Relaxed structures from a DFT study of interstitial O near the interface of amorphous HfO2 on amorphous InGaZn4O7

They can include metastable forms and reference structures, such as a clean host or a free molecule. Learned potentials proposed many of the starting structures, and made any amorphous part.

A periodic cell (Ga11Hf40In11O158Zn44, charge +1, net moment 1 μB), relaxed in r2SCAN:
264
Lattice="11 0 0 0 11 0 0 0 26.5684" pbc="T T T"
O 4.372 8.613 0.141
O 10.937 7.105 0.546
O 2.943 6.466 0.662
In 1.468 2.501 0.859
O 6.763 8.966 0.915
O 9.71 9.487 0.871
Zn 7.335 7.108 1.121
Zn 0.149 10.776 1.066
O 6.174 5.546 1.315
Zn 5.9 1.79 1.429
O 1.281 4.466 1.481
Zn 2.855 8.36 1.464
O 1.859 9.96 1.482
O 5.162 10.977 1.525
In 7.985 10.507 1.584
O 10.859 1.562 2.031
Zn 4.426 6.011 1.97
Zn 3.321 0.051 2.165
Zn 10.173 7.922 2.179
O 7.8 1.436 2.316
O 2.629 1.853 2.483
Zn 5.535 9.141 2.516
O 5.405 3.24 2.578
O 8.908 4.121 2.671
Zn 6.933 4.364 2.692
Ga 9.301 2.355 2.778
O 8.429 7.252 2.781
O 4.239 7.796 2.874
Zn 1.478 5.173 3.223
O 3.458 5.416 3.613
O 0.125 6.515 3.645
O 7.054 9.951 3.578
Zn 0.99 1.841 3.724
In 3.744 3.211 3.74
O 10.269 9.178 3.904
O 4.009 10.574 4.011
In 9.061 5.705 4.115
Zn 5.806 0.247 4.373
O 1.729 3.524 4.446
Zn 8.22 8.679 4.436
O 9.969 1.88 4.517
O 7.106 4.883 4.617
Ga 3.633 7.044 4.603
O 2.206 8.355 4.577
Zn 10.156 10.941 4.715
Ga 0.417 7.963 4.761
O 5.044 2.063 5.033
O 1.289 0.299 5.096
Ga 2.757 10.031 5.173
Zn 6.382 3.365 5.463
O 8.297 7.199 5.666
O 5.068 7.383 5.706
Zn 1.07 4.689 5.921
O 10.073 4.963 5.859
Zn 9.585 3.071 6.103
Zn 6.55 6.148 6.084
O 8.924 10.405 6.113
O 2.401 6.095 6.268
O 6.034 10.851 6.377
Ga 1.21 1.354 6.644
O 0.116 7.946 6.571
O 7.789 2.428 6.732
Zn 5.398 8.991 6.72
Zn 4.701 1.305 6.771
Ga 7.711 0.511 6.931
O 0.48 2.996 6.932
O 5.38 4.51 6.876
O 3.321 9.495 6.889
In 9.499 6.578 7.314
O 2.881 1.137 7.405
Zn 10.224 9.574 7.364
Zn 3.736 5.3 7.465
Zn 2.015 7.67 7.541
O 0.153 0.29 7.721
O 7.671 5.522 7.963
O 6.386 8.346 8.327
In 6.623 3.65 8.399
O 5.265 2.02 8.509
Ga 2.694 10.464 8.469
O 7.727 0.279 8.748
Zn 0.67 3.892 8.72
O 10.73 5.589 8.727
O 9.437 8.393 8.749
O 3.528 6.902 8.837
O 2.638 4.147 8.883
O 1.508 9.079 8.859
Zn 3.355 2.36 9.206
Zn 4.67 8.367 9.408
Ga 0.279 0.936 9.451
Zn 5.795 0.545 9.626
In 6.774 6.458 9.584
O 4.24 10.259 9.595
O 2.083 0.782 9.842
O 10.703 2.605 9.818
In 7.745 9.347 9.78
O 5.382 4.902 10.027
In 10.975 8.953 10.308
Zn 8.316 1.38 10.403
O 7.408 3.135 10.393
In 3.333 5.512 10.428
O 10.132 10.889 10.383
Ga 10.304 5.93 10.455
O 6.092 8.001 10.828
O 8.453 6.127 10.884
O 4.114 2.106 11.051
O 0.545 7.125 11.107
O 6.966 10.993 11.109
Zn 5.622 3.363 11.348
O 8.961 8.861 11.491
In 3.376 10.989 11.525
Zn 8.451 4.268 11.642
O 10.449 4.568 11.708
Zn 10.794 2.642 11.783
O 1.643 9.791 11.925
O 2.315 4.615 12.063
O 3.761 6.89 12.106
Zn 2.116 7.949 12.132
Zn 9.363 10.656 12.209
O 9.103 1.642 12.293
Zn 2.763 2.679 12.366
Zn 8.325 7.382 12.543
Ga 5.23 7.956 12.518
O 4.774 9.742 12.6
O 1.065 1.796 12.939
Zn 0.613 5.445 13.05
Zn 6.438 10.79 12.963
O 5.2 4.014 13.156
O 6.568 7.055 13.442
O 3.726 0.92 13.476
O 8.213 4.13 13.572
Zn 3.555 5.117 13.567
Zn 1.067 10.859 13.661
O 6.579 1.62 13.805
O 1.416 7.17 13.774
O 10.221 10.015 13.801
Ga 8.314 2.292 13.883
O 9.569 6.7 13.924
Zn 6.525 5.099 13.991
Zn 10.778 8.19 14.178
O 7.287 9.6 14.291
O 2.983 3.216 14.363
O 10.864 4.109 14.485
Zn 4.076 10.282 14.593
Hf 4.835 2.247 14.665
O 4.558 8.258 14.755
Hf 1.17 2.67 14.945
O 2.131 9.676 14.902
O 9.327 1.477 15.195
Hf 9.367 5.254 15.346
O 3.197 5.77 15.378
Hf 2.705 7.727 15.36
Hf 8.831 10.282 15.394
O 1.018 0.852 15.609
O 7.32 5.903 15.626
Hf 6.555 7.844 15.563
O 4.783 0.695 16.019
O 5.122 3.776 16.018
O 0.462 5.92 16.103
O 8.234 3.745 16.203
O 0.599 7.301 16.188
O 8.447 8.382 16.245
O 10.569 9.608 16.331
O 7.595 0.375 16.583
O 1.812 3.337 16.78
Hf 1.415 10.36 16.934
O 5.385 6.583 17.002
O 5.85 9.099 17.024
Hf 3.369 4.656 17.093
Hf 8.731 2.056 17.212
O 2.812 8.74 17.167
O 9.595 6.022 17.298
Hf 6.596 4.699 17.353
Hf 10.079 8.025 17.585
Hf 5.852 0.063 17.669
O 2.021 0.786 18.129
O 10.188 3.465 18.12
O 10.175 0.904 18.155
Hf 4.457 7.918 18.198
O 7.241 2.863 18.321
O 2.974 6.242 18.299
Hf 0.899 2.352 18.518
O 4.855 4.257 18.465
O 0.315 9.452 18.63
O 7.57 5.794 18.807
O 8.741 8.684 18.941
O 4.652 9.9 18.932
O 7.463 0.282 19.038
O 5.086 1.5 19.214
O 2.272 3.828 19.209
Hf 9.439 5.061 19.267
O 0.292 6.933 19.313
Hf 9.341 10.636 19.598
O 5.598 7.457 19.832
Hf 4.156 3.24 20.074
Hf 1.805 5.694 20.09
Hf 7.153 1.985 20.333
Hf 7.618 7.714 20.331
O 8.572 3.646 20.441
Hf 1.04 8.784 20.386
O 0.585 1.999 20.501
Hf 4.316 10.98 20.546
O 2.725 7.581 20.618
O 2.357 10.327 20.565
O 10.904 4.692 20.732
O 8.969 1.163 20.816
O 8.953 6.427 20.938
O 5.852 3.425 21.106
O 10.841 10.351 21.068
O 3.297 1.681 21.171
O 3.533 5.006 21.18
O 8.313 9.529 21.291
O 6.118 0.527 21.441
Hf 9.996 2.754 21.596
Hf 4.649 7.38 21.68
Hf 1.554 0.731 21.853
O 4.673 9.45 21.88
O 10.931 7.991 22.062
O 6.671 7.992 22.173
O 1.375 5.943 22.308
Hf 10.178 5.92 22.505
O 5.708 5.881 22.633
O 7.808 2.518 22.673
Hf 6.54 10.055 22.74
O 10.803 1.178 22.939
O 1.691 3.245 22.943
Hf 9.852 9.855 22.866
Hf 6.51 4.068 22.977
O 1.611 9.728 23.011
Hf 2.917 4.669 23.137
O 10.267 3.962 23.215
O 8.237 5.49 23.434
O 3.543 7.297 23.369
Hf 1.516 7.714 23.468
O 4.591 3.479 23.628
O 8.252 10.882 23.564
O 2.333 0.996 23.792
O 8.819 8.248 23.776
Hf 7.075 7.075 24.109
O 5.701 0.583 24.232
Hf 0.514 2.469 24.505
O 10.931 6.72 24.469
O 6.025 8.887 24.514
Hf 7.732 1.507 24.664
O 10.752 9.674 24.743
Hf 4.04 1.885 24.862
Zn 9.111 4.143 24.919
O 2.431 5.676 24.852
O 7.162 3.581 24.975
Hf 1.821 10.429 25.017
O 9.521 2.092 25.109
O 5.571 6.106 25.254
O 2.118 8.407 25.292
Hf 3.886 7.159 25.482
O 2.375 2.919 25.588
O 10.959 4.107 25.744
Hf 9.83 8.093 25.654
O 3.642 0.028 25.772
O 8.166 6.998 25.912
O 0.796 0.881 26.056
Hf 5.538 10.18 26.08
O 7.267 0.388 26.322
Zn 5.892 4.398 26.278
O 5.097 2.597 26.379
Hf 1.081 5.63 26.416

A periodic cell (Ga11Hf40In11O158Zn44, charge +2), relaxed in r2SCAN:
264
Lattice="11 0 0 0 11 0 0 0 26.5684" pbc="T T T"
O 4.359 8.594 0.129
O 10.911 7.093 0.55
O 2.928 6.457 0.641
In 1.442 2.511 0.845
O 6.738 8.966 0.926
O 9.691 9.481 0.875
Zn 7.311 7.111 1.13
Zn 0.126 10.777 1.065
O 6.154 5.544 1.295
Zn 5.879 1.789 1.435
O 1.846 9.959 1.447
O 1.273 4.472 1.481
Zn 2.841 8.355 1.45
O 5.142 10.977 1.516
In 7.967 10.505 1.587
O 10.841 1.563 2.022
Zn 4.408 6.011 1.959
Zn 3.298 0.055 2.151
Zn 10.16 7.924 2.185
O 7.784 1.441 2.3
O 2.611 1.86 2.467
Zn 5.512 9.154 2.533
O 5.395 3.248 2.573
O 8.896 4.129 2.669
Zn 6.922 4.376 2.68
Ga 9.284 2.362 2.767
O 8.413 7.258 2.785
O 4.219 7.798 2.863
Zn 1.466 5.183 3.22
O 3.446 5.423 3.608
O 0.114 6.525 3.649
O 7.038 9.962 3.583
Zn 0.975 1.853 3.71
In 3.727 3.217 3.725
O 10.256 9.186 3.906
O 4 10.582 3.999
In 9.054 5.712 4.117
Zn 5.793 0.265 4.373
O 1.717 3.53 4.443
Zn 8.207 8.684 4.431
O 9.958 1.893 4.508
O 7.095 4.906 4.604
Ga 3.619 7.055 4.595
O 2.194 8.37 4.575
Zn 10.147 10.955 4.701
Ga 0.407 7.975 4.763
O 5.033 2.08 5.028
O 1.285 0.316 5.089
Ga 2.748 10.046 5.165
Zn 6.366 3.389 5.444
O 8.291 7.212 5.675
O 5.054 7.407 5.7
Zn 1.068 4.705 5.911
O 10.069 4.982 5.869
Zn 9.582 3.087 6.089
Zn 6.543 6.177 6.066
O 8.918 10.431 6.106
O 2.396 6.114 6.258
O 6.024 10.873 6.381
Ga 1.211 1.374 6.632
O 0.113 7.966 6.578
O 7.782 2.454 6.72
Zn 5.394 9.01 6.714
Zn 4.698 1.334 6.769
Ga 7.706 0.538 6.917
O 0.472 3.011 6.932
O 5.392 4.548 6.87
O 3.305 9.517 6.887
In 9.5 6.593 7.324
Zn 10.211 9.598 7.345
O 2.88 1.168 7.407
Zn 3.743 5.333 7.444
Zn 2.013 7.699 7.53
O 0.169 0.299 7.718
O 7.684 5.545 7.993
O 6.388 8.369 8.33
In 6.646 3.678 8.373
O 5.271 2.061 8.504
Ga 2.686 10.489 8.464
O 7.734 0.311 8.735
Zn 0.666 3.928 8.701
O 9.434 8.422 8.745
O 10.739 5.629 8.764
O 3.527 6.931 8.824
O 2.632 4.182 8.871
O 1.526 9.089 8.885
Zn 3.346 2.391 9.185
Ga 0.281 0.966 9.438
Zn 4.669 8.393 9.397
Zn 5.81 0.566 9.587
In 6.78 6.487 9.606
O 4.248 10.29 9.585
O 2.079 0.802 9.838
O 10.72 2.64 9.824
In 7.747 9.377 9.772
O 5.371 4.949 10.041
In 10.959 8.965 10.283
Zn 8.324 1.408 10.398
O 7.418 3.165 10.385
In 3.315 5.546 10.401
O 10.142 10.916 10.374
Ga 10.326 5.949 10.499
O 6.077 8.043 10.836
O 8.468 6.149 10.909
O 4.081 2.156 11.032
O 6.976 0.024 11.089
O 0.549 7.168 11.156
Zn 5.611 3.369 11.281
In 3.399 0.032 11.492
O 8.97 8.901 11.49
Zn 8.459 4.283 11.642
Zn 10.819 2.684 11.772
O 10.467 4.609 11.78
O 1.676 9.86 11.983
O 2.328 4.636 12.085
O 3.744 6.952 12.118
Zn 2.077 8.002 12.195
Zn 9.409 10.694 12.202
O 9.132 1.684 12.286
Zn 2.764 2.722 12.424
Zn 8.359 7.417 12.548
Ga 5.237 8.013 12.533
O 4.811 9.822 12.636
Zn 6.536 10.792 12.948
O 1.053 1.908 13.022
O 5.177 3.992 13.118
Zn 0.626 5.497 13.135
O 3.68 1.036 13.413
Zn 3.639 5.246 13.413
O 6.586 7.07 13.418
O 8.222 4.15 13.582
Zn 1.123 10.859 13.699
O 6.652 1.612 13.794
O 10.227 10.11 13.819
Ga 8.373 2.307 13.896
O 1.391 7.246 13.882
Zn 6.504 5.1 13.96
O 9.557 6.775 13.985
Zn 10.77 8.256 14.277
O 7.393 9.613 14.291
Hf 4.87 2.244 14.566
Zn 4.142 10.329 14.568
O 2.94 3.233 14.687
O 10.988 4.345 14.687
O 4.65 8.292 14.746
O 2.28 9.694 14.92
Hf 1.013 2.614 15.018
O 9.531 1.71 15.22
O 3.368 5.817 15.216
Hf 9.278 5.259 15.341
Hf 2.778 7.743 15.377
Hf 8.904 10.222 15.442
Hf 6.603 7.867 15.523
O 1.004 0.748 15.623
O 7.264 5.915 15.608
O 4.822 0.731 15.943
O 5.224 3.749 15.915
O 10.79 9.25 16.142
O 8.174 3.781 16.241
O 8.489 8.407 16.29
O 7.669 0.456 16.471
Hf 3.346 4.393 16.647
O 1.054 7.039 16.615
O 1.722 3.179 16.879
O 5.423 6.695 16.997
O 5.98 9.235 16.981
Hf 1.496 10.301 16.954
Hf 8.752 2.099 17.221
O 1.393 5.78 17.178
O 9.707 5.954 17.196
O 2.963 8.747 17.199
Hf 6.539 4.723 17.357
Hf 5.916 0.236 17.633
Hf 10.201 7.882 17.585
O 2.595 5.92 18.016
O 10.179 0.784 18.079
Hf 4.69 8.165 18.122
O 2.052 0.72 18.173
O 10.152 3.39 18.189
O 7.155 2.83 18.272
O 4.643 4.279 18.302
Hf 0.869 2.254 18.586
O 0.42 9.361 18.568
O 7.564 5.755 18.769
O 4.758 10.057 18.88
O 7.487 0.303 18.973
O 8.854 8.622 18.953
O 5.077 1.562 19.199
Hf 9.414 5.059 19.252
O 2.113 3.701 19.435
O 0.205 6.839 19.362
Hf 9.327 10.608 19.592
O 5.627 7.517 19.805
Hf 4.094 3.264 20.014
Hf 1.656 5.55 20.224
Hf 7.112 2 20.316
O 8.53 3.625 20.407
Hf 7.64 7.737 20.35
Hf 1.05 8.729 20.371
Hf 4.3 0.013 20.543
O 0.485 1.908 20.546
O 2.702 7.478 20.511
O 2.362 10.273 20.58
O 8.919 1.132 20.801
O 10.814 4.646 20.799
O 8.899 6.386 20.955
O 10.824 10.295 21.04
O 3.259 1.677 21.141
O 5.806 3.442 21.069
O 3.506 5.008 21.18
O 8.277 9.527 21.265
O 6.096 0.531 21.422
Hf 9.91 2.72 21.629
Hf 4.613 7.345 21.635
O 4.66 9.434 21.823
Hf 1.526 0.69 21.857
O 10.921 7.946 22.061
O 6.647 7.977 22.176
O 1.339 5.895 22.328
O 7.795 2.515 22.641
O 5.672 5.862 22.599
Hf 10.1 5.907 22.557
Hf 6.501 10.041 22.729
O 1.666 3.223 22.934
Hf 9.854 9.831 22.871
O 10.774 1.122 22.959
Hf 6.479 4.057 22.958
O 1.551 9.701 23.017
Hf 2.91 4.63 23.15
O 10.228 3.935 23.249
O 3.517 7.309 23.333
O 8.191 5.467 23.439
Hf 1.484 7.68 23.483
O 8.231 10.851 23.545
O 4.578 3.448 23.618
O 8.823 8.2 23.749
O 2.318 0.967 23.784
Hf 7.043 7.069 24.1
O 5.684 0.563 24.214
Hf 0.493 2.446 24.501
O 10.902 6.689 24.493
O 6 8.876 24.505
Hf 7.709 1.472 24.659
O 2.406 5.679 24.83
O 10.718 9.657 24.756
Hf 4.023 1.861 24.864
O 7.14 3.55 24.959
Zn 9.087 4.091 24.956
Hf 1.797 10.413 25.025
O 9.497 2.059 25.108
O 5.541 6.077 25.221
O 2.094 8.39 25.292
Hf 3.871 7.153 25.462
O 2.363 2.911 25.567
Hf 9.799 8.081 25.668
O 3.626 0.009 25.765
O 10.948 4.073 25.767
O 8.123 7.01 25.908
O 0.781 0.876 26.051
Hf 5.521 10.164 26.084
O 7.256 0.364 26.309
Zn 5.877 4.381 26.268
O 5.082 2.578 26.372
Hf 1.062 5.626 26.412

A periodic cell (Ga11Hf40In11O158Zn44, charge -1, net moment 1 μB), relaxed in r2SCAN:
264
Lattice="11 0 0 0 11 0 0 0 26.5684" pbc="T T T"
O 4.385 8.606 0.162
O 10.965 7.116 0.562
O 2.933 6.482 0.688
In 1.484 2.508 0.823
O 6.778 8.954 0.917
O 9.723 9.491 0.888
Zn 0.163 10.777 1.038
Zn 7.352 7.093 1.107
O 6.178 5.536 1.324
Zn 5.918 1.778 1.415
O 1.296 4.464 1.46
Zn 2.851 8.357 1.474
O 1.852 9.95 1.525
O 5.179 10.966 1.538
In 7.995 10.499 1.586
O 10.871 1.568 2.016
Zn 4.432 6.018 1.971
Zn 3.332 0.049 2.142
Zn 10.169 7.927 2.174
O 7.813 1.428 2.319
O 2.638 1.854 2.457
Zn 5.542 9.124 2.502
O 5.431 3.212 2.597
O 8.918 4.115 2.671
Zn 6.943 4.356 2.689
Ga 9.314 2.35 2.768
O 8.432 7.245 2.782
O 4.246 7.789 2.893
Zn 1.482 5.163 3.201
O 3.462 5.401 3.604
O 7.054 9.942 3.579
Zn 0.998 1.825 3.699
In 3.746 3.2 3.724
O 0.126 6.492 3.652
O 10.263 9.164 3.913
O 3.99 10.578 4.006
In 9.058 5.703 4.117
Zn 5.793 0.227 4.364
O 1.727 3.511 4.43
O 9.969 1.867 4.51
Zn 8.218 8.686 4.458
O 7.11 4.87 4.617
Ga 3.618 7.024 4.613
O 2.192 8.344 4.562
Zn 10.146 10.931 4.723
Ga 0.408 7.944 4.762
O 5.029 2.043 5.026
O 1.274 0.291 5.084
Ga 2.739 10.021 5.157
Zn 6.374 3.344 5.444
O 8.288 7.191 5.667
O 5.053 7.363 5.719
Zn 1.056 4.681 5.899
O 10.058 4.956 5.862
Zn 9.567 3.061 6.093
Zn 6.543 6.133 6.087
O 8.902 10.375 6.105
O 2.392 6.092 6.226
O 6.014 10.828 6.368
Ga 1.184 1.347 6.633
O 0.101 7.926 6.571
O 7.775 2.407 6.712
Zn 5.367 8.972 6.745
Zn 4.68 1.281 6.758
O 5.358 4.488 6.838
Ga 7.693 0.488 6.932
O 0.465 2.994 6.912
O 3.29 9.481 6.873
In 9.474 6.572 7.33
O 2.854 1.122 7.391
Zn 3.728 5.3 7.433
Zn 10.214 9.559 7.382
Zn 2.002 7.674 7.528
O 0.087 0.313 7.697
O 7.63 5.527 7.945
O 6.354 8.342 8.345
In 6.59 3.647 8.383
O 5.244 2.009 8.479
Ga 2.661 10.452 8.459
O 7.706 0.268 8.743
Zn 0.642 3.882 8.706
O 10.681 5.561 8.74
O 2.611 4.139 8.814
O 3.498 6.913 8.791
O 9.408 8.383 8.754
O 1.437 9.095 8.817
Zn 3.317 2.353 9.182
Ga 0.229 0.925 9.441
Zn 4.647 8.355 9.463
Zn 5.731 0.548 9.635
In 6.74 6.451 9.591
O 4.192 10.244 9.573
O 2.033 0.763 9.821
O 10.693 2.603 9.817
In 7.714 9.343 9.805
O 5.334 4.888 9.955
In 10.958 8.941 10.335
Zn 8.264 1.365 10.416
O 7.388 3.139 10.37
In 3.272 5.512 10.369
O 10.092 10.874 10.377
Ga 10.277 5.907 10.479
O 8.423 6.117 10.871
O 6.068 7.976 10.857
O 4.082 2.072 10.994
O 0.547 7.096 11.07
O 6.906 10.988 11.088
Zn 5.588 3.34 11.293
O 8.936 8.859 11.513
In 3.299 10.966 11.522
Zn 8.385 4.285 11.675
O 10.399 4.551 11.743
Zn 10.781 2.633 11.784
O 1.549 9.775 11.921
O 2.279 4.569 11.977
O 3.694 6.897 12.011
Zn 2.054 7.945 12.219
Zn 9.388 10.643 12.239
O 9.077 1.627 12.272
Zn 2.762 2.648 12.373
Zn 8.24 7.375 12.55
O 4.69 9.709 12.511
Ga 5.143 7.932 12.578
Zn 6.319 10.777 12.929
O 1.035 1.832 12.975
O 5.18 3.978 13.059
Zn 0.579 5.435 13.069
O 3.742 0.909 13.428
Zn 3.572 5.142 13.392
O 6.492 6.985 13.429
O 8.151 4.125 13.592
Zn 1.042 10.89 13.725
O 6.548 1.598 13.757
O 1.351 7.099 13.806
Ga 8.263 2.292 13.85
O 9.521 6.683 13.863
O 10.179 10.034 13.883
Zn 6.4 5.013 14.129
O 2.989 3.208 14.336
Zn 10.7 8.166 14.256
O 7.127 9.589 14.256
Zn 4.041 10.258 14.626
Hf 4.823 2.249 14.654
O 10.961 4.302 14.656
O 4.49 8.274 14.736
O 2.172 9.741 14.911
Hf 1.197 2.747 15.018
O 3.415 5.8 15.136
O 9.302 1.563 15.172
Hf 9.293 5.303 15.355
Hf 8.697 10.383 15.358
Hf 2.512 7.632 15.498
Hf 6.465 7.873 15.496
O 0.958 0.91 15.605
O 7.282 5.952 15.652
O 5.275 3.832 15.885
O 4.735 0.742 16.024
O 0.525 8.211 16.063
O 8.449 8.401 16.079
O 8.243 3.81 16.258
O 7.482 0.55 16.497
O 10.11 10.167 16.723
O 1.983 3.338 16.804
Hf 1.262 10.3 16.846
Hf 3.4 4.873 16.991
O 1.928 6.237 16.995
O 5.286 6.576 16.987
O 5.905 9.148 17
O 9.817 6.105 17.127
Hf 8.743 2.09 17.209
O 2.893 8.816 17.225
Hf 6.605 4.718 17.373
Hf 10.03 8.111 17.415
Hf 5.833 0.13 17.652
O 10.301 3.591 18.047
O 1.912 0.719 18.086
Hf 4.501 8.013 18.18
O 7.237 2.876 18.311
O 10.146 1.137 18.353
O 4.844 4.245 18.401
Hf 0.941 2.364 18.521
O 0.303 9.396 18.629
O 7.681 5.824 18.745
O 3.203 6.322 18.687
O 8.729 8.678 18.927
O 7.505 0.309 18.969
O 4.749 9.93 18.974
O 5.102 1.514 19.214
Hf 9.569 5.134 19.19
O 2.256 3.827 19.337
O 0.322 6.859 19.44
Hf 9.369 10.63 19.533
O 5.625 7.47 19.857
Hf 4.176 3.267 20.038
Hf 1.81 5.664 20.221
Hf 7.195 1.989 20.292
Hf 7.654 7.703 20.315
O 8.639 3.625 20.353
Hf 1.026 8.763 20.38
O 0.6 1.995 20.524
O 2.387 10.316 20.573
Hf 4.346 10.986 20.574
O 10.893 4.67 20.784
O 8.959 1.109 20.854
O 8.949 6.397 20.965
O 2.627 7.585 20.953
O 10.851 10.332 21.043
O 5.891 3.424 21.091
O 3.325 1.693 21.152
O 3.601 5.003 21.271
O 8.331 9.517 21.298
O 6.161 0.522 21.435
Hf 9.984 2.735 21.568
Hf 4.685 7.346 21.695
Hf 1.577 0.739 21.824
O 4.705 9.438 21.898
O 10.935 7.954 22.074
O 6.701 7.978 22.191
O 1.378 5.838 22.391
Hf 10.189 5.892 22.506
O 7.864 2.529 22.679
O 5.785 5.87 22.668
Hf 6.595 10.028 22.708
O 1.714 3.166 22.925
Hf 9.902 9.858 22.856
O 10.832 1.12 22.965
Hf 6.53 4.04 22.968
O 1.549 9.72 22.999
O 10.292 3.907 23.228
Hf 2.934 4.589 23.184
O 3.631 7.264 23.424
Hf 1.604 7.692 23.377
O 8.29 5.466 23.48
O 4.631 3.438 23.634
O 8.282 10.865 23.576
O 2.419 0.934 23.761
O 8.858 8.233 23.782
Hf 7.109 7.065 24.11
O 5.721 0.582 24.245
Hf 0.506 2.455 24.486
O 0.009 6.73 24.487
O 6.077 8.887 24.527
Hf 7.754 1.487 24.657
O 10.748 9.711 24.782
Hf 4.064 1.839 24.858
Zn 9.12 4.127 24.915
O 2.501 5.624 24.896
O 7.163 3.553 24.982
Hf 1.823 10.409 24.98
O 9.531 2.078 25.142
O 2.154 8.399 25.236
O 5.609 6.112 25.288
O 2.384 2.901 25.537
Hf 3.909 7.142 25.501
Hf 9.875 8.086 25.633
O 10.973 4.102 25.746
O 3.652 0.003 25.792
O 8.207 6.994 25.923
O 0.829 0.877 26.051
Hf 5.555 10.164 26.073
O 7.269 0.393 26.335
Zn 5.894 4.383 26.27
O 5.074 2.598 26.401
Hf 1.089 5.642 26.391
